Relaxed structures: GaP0.3125Sb0.6875/Hg0.3125Cd0.6875S on InP(110)

Each layer is strained to the substrate's lattice, and an alloy is one quasirandom cell.

A superlattice of the two layers (Cd22Ga32Hg10P10S32Sb22), relaxed in r2SCAN:
128
Lattice="8.3226 0 0 0 11.77 0 0 0 33.3076" pbc="T T T"
Ga 4.167 0.199 0.887
Ga 8.291 5.851 1.016
Sb 2.073 10.459 1.039
Sb 6.244 10.452 0.966
Ga 8.303 0.272 1.184
P 2.062 4.645 1.197
P 6.247 4.589 1.182
Ga 4.189 5.907 1.2
Sb 4.18 1.775 2.974
P 8.284 1.801 3.046
Ga 1.941 3.144 3.04
Sb 8.3 7.518 3.024
P 4.201 7.453 3.063
Ga 2.255 8.871 3.114
Ga 6.079 8.934 3.065
Ga 6.352 3.275 3.172
Ga 0 0.365 4.974
Ga 4.302 6.061 5.02
Ga 4.152 0.288 5.114
Ga 8.17 5.991 5.124
Sb 2.078 4.631 5.19
P 6.238 4.628 5.183
Sb 2.075 10.505 5.158
Sb 6.241 10.517 5.154
Sb 4.177 1.8 7.247
Sb 8.309 1.781 7.254
Ga 6.236 3.401 7.294
Sb 8.3 7.449 7.274
Sb 4.19 7.476 7.271
Ga 2.059 9.006 7.301
Ga 6.271 9.052 7.326
Ga 2.089 3.318 7.46
Ga 4.179 0.248 9.318
P 2.075 4.633 9.435
P 6.248 4.628 9.396
Ga 8.316 5.875 9.366
Ga 8.304 0.345 9.483
Ga 4.176 5.965 9.476
Sb 2.078 10.497 9.452
Sb 6.249 10.507 9.464
P 8.296 1.822 11.349
Ga 1.943 3.181 11.333
Sb 4.17 1.798 11.389
Ga 6.356 3.276 11.412
P 4.198 7.423 11.399
Sb 8.311 7.456 11.432
Ga 2.248 8.825 11.496
Ga 6.098 8.863 11.486
Ga 0.001 0.329 13.21
Ga 4.303 6.077 13.36
Ga 4.156 0.247 13.463
Sb 2.075 4.646 13.529
P 6.243 4.637 13.464
Sb 2.068 10.491 13.533
Ga 8.168 6.023 13.58
Sb 6.254 10.499 13.557
Sb 8.307 1.709 15.449
Ga 6.232 3.278 15.48
Sb 4.186 1.696 15.604
Sb 4.193 7.496 15.576
Ga 2.092 3.179 15.71
Sb 8.29 7.474 15.733
Ga 2.065 8.994 15.709
Ga 6.255 9.056 15.782
Hg 8.297 0.008 17.533
S 6.241 4.232 17.648
Cd 4.168 5.772 17.721
S 2.076 10.16 17.722
Hg 4.185 11.751 17.663
S 2.087 4.237 17.78
Cd 8.32 5.737 17.841
S 6.247 10.149 17.816
S 8.317 1.253 19.834
Cd 2.08 2.676 19.849
Cd 6.241 2.702 19.766
Hg 2.086 8.607 19.779
Cd 6.245 8.591 19.843
S 4.166 1.263 19.923
S 4.177 7.116 19.88
S 8.314 7.132 19.949
S 2.083 4.204 21.89
S 6.242 4.177 21.867
S 2.086 10.07 21.906
S 6.225 10.059 21.918
Hg 8.313 11.556 21.934
Cd 8.316 5.635 21.996
Cd 4.17 5.651 21.962
Cd 4.159 11.534 21.963
S 4.178 1.263 24.01
S 8.31 1.267 24.03
Hg 2.085 2.739 23.994
Cd 6.24 2.744 23.977
S 4.161 7.113 24.038
S 8.322 7.12 24.044
Cd 2.079 8.579 23.962
Cd 6.242 8.582 23.979
S 2.076 10.07 26.031
S 2.085 4.194 26.115
S 6.24 4.175 26.091
Cd 8.32 5.642 26.111
Cd 4.168 5.658 26.134
S 6.248 10.053 26.051
Hg 4.169 11.547 26.094
Hg 8.317 11.57 26.144
Hg 2.086 8.611 28.112
Cd 6.247 8.618 28.126
S 4.169 1.234 28.192
Cd 2.086 2.672 28.153
Cd 6.238 2.703 28.172
S 4.185 7.124 28.223
S 8.308 7.129 28.173
S 8.317 1.241 28.255
S 2.094 4.166 30.209
Cd 0.008 5.576 30.17
S 2.083 10.069 30.228
S 6.236 10.072 30.204
S 6.236 4.167 30.261
Cd 4.16 5.621 30.28
Cd 4.158 11.545 30.278
Hg 0.001 11.579 30.429
S 4.149 1.436 32.246
S 0.004 7.024 32.298
Cd 2.049 8.6 32.317
Cd 6.268 8.573 32.27
S 4.154 7.06 32.447
S 0.018 1.441 32.46
Cd 6.23 2.953 32.521
Hg 2.119 3.118 32.582
